Relaxed structures: Pc Ag2ZnSiS4(010) on I4/mmm Bi2O2Te(101)

2 cells of Ag2ZnSiS4(010) on 4 of Bi2O2Te(101), with [101] along [010]; the film is strained by +4.0% and +1.2% in the plane and −2.7% along its normal. The learned potential PET-MAD placed the film on the substrate, for up to three pairs of terminations. DFT then relaxed up to 6 Å on each side of the interface, with the rest of the substrate held and the rest of the film rigid, and the same atoms of each slab alone.

The strained slab of Pc Ag2ZnSiS4(010) alone (24 Ag, 48 S, 12 Si and 12 Zn atoms), relaxed in r2SCAN+rVV10:
96
Lattice="-7.9593 0 0 0 -13.3053 0 0 0 30.24" pbc="T T F"
S -5.884 -10.414 6.553
S -5.883 -3.761 6.555
S -1.461 -10.747 6.736
S -1.461 -4.094 6.736
Ag -5.768 -12.761 7.234
Ag -5.768 -6.108 7.235
S -7.731 -7.701 7.323
S -7.731 -1.048 7.322
Zn -1.536 -12.908 7.425
Zn -1.536 -6.255 7.425
Si -7.631 -9.89 7.571
Si -7.631 -3.237 7.571
Ag -3.669 -9.823 7.762
Ag -3.667 -3.17 7.764
S -3.574 -7.211 7.899
S -3.574 -0.559 7.899
Ag -7.606 -13.076 9.633
S -7.64 -10.501 9.649
Ag -7.606 -6.423 9.634
S -7.64 -3.848 9.65
Si -3.736 -13.2 9.935
Si -3.736 -6.548 9.935
S -3.835 -11.06 10.076
S -3.835 -4.408 10.077
Zn -5.724 -9.851 10.757
Ag -1.814 -9.682 10.798
S -5.485 -7.464 10.752
Zn -5.724 -3.199 10.757
Ag -1.815 -3.029 10.798
S -5.485 -0.811 10.752
S -1.906 -7.173 10.876
S -1.906 -0.52 10.876
S -5.876 -10.494 13.01
S -5.876 -3.841 13.01
Zn -1.718 -13.153 13.122
Ag -5.744 -13.028 13.101
S -1.48 -10.786 13.135
Zn -1.718 -6.5 13.122
Ag -5.744 -6.375 13.101
S -1.48 -4.133 13.135
S -7.804 -7.724 13.831
S -7.804 -1.071 13.831
Si -7.69 -9.864 13.964
Si -7.69 -3.212 13.964
Ag -3.625 -9.773 14.182
Ag -3.625 -3.121 14.182
S -3.612 -7.205 14.255
S -3.612 -0.553 14.255
S -7.595 -10.532 15.993
S -7.595 -3.88 15.993
Ag -7.601 -13.099 16.067
Ag -7.601 -6.447 16.067
Si -3.708 -13.192 16.284
Si -3.708 -6.539 16.284
S -3.829 -11.053 16.416
S -3.829 -4.4 16.416
Zn -5.703 -9.827 17.125
Ag -1.773 -9.706 17.142
S -5.459 -7.46 17.113
Zn -5.703 -3.174 17.125
Ag -1.773 -3.053 17.142
S -5.459 -0.808 17.113
S -1.895 -7.17 17.238
S -1.895 -0.517 17.238
S -5.878 -10.49 19.369
S -5.878 -3.838 19.369
Zn -1.751 -13.185 19.488
Ag -5.799 -13.012 19.45
S -1.496 -10.804 19.488
Zn -1.751 -6.532 19.488
Ag -5.799 -6.36 19.45
S -1.496 -4.151 19.488
S -7.82 -7.736 20.157
S -7.82 -1.083 20.157
Si -7.714 -9.871 20.305
Si -7.714 -3.219 20.305
Ag -3.625 -9.755 20.612
S -3.667 -7.168 20.599
Ag -3.625 -3.103 20.612
S -3.667 -0.515 20.599
S -7.545 -10.537 22.34
S -7.545 -3.885 22.34
Ag -7.648 -13.154 22.465
Ag -7.648 -6.501 22.465
Si -3.657 -13.214 22.682
Si -3.657 -6.562 22.682
Zn -5.52 -9.582 22.837
Zn -5.52 -2.929 22.837
S -3.756 -11.031 22.926
S -3.756 -4.378 22.926
Ag -1.781 -9.435 23.012
Ag -1.781 -2.783 23.012
S -5.441 -7.425 23.513
S -5.441 -0.772 23.513
S -1.905 -7.082 23.686
S -1.905 -0.43 23.686
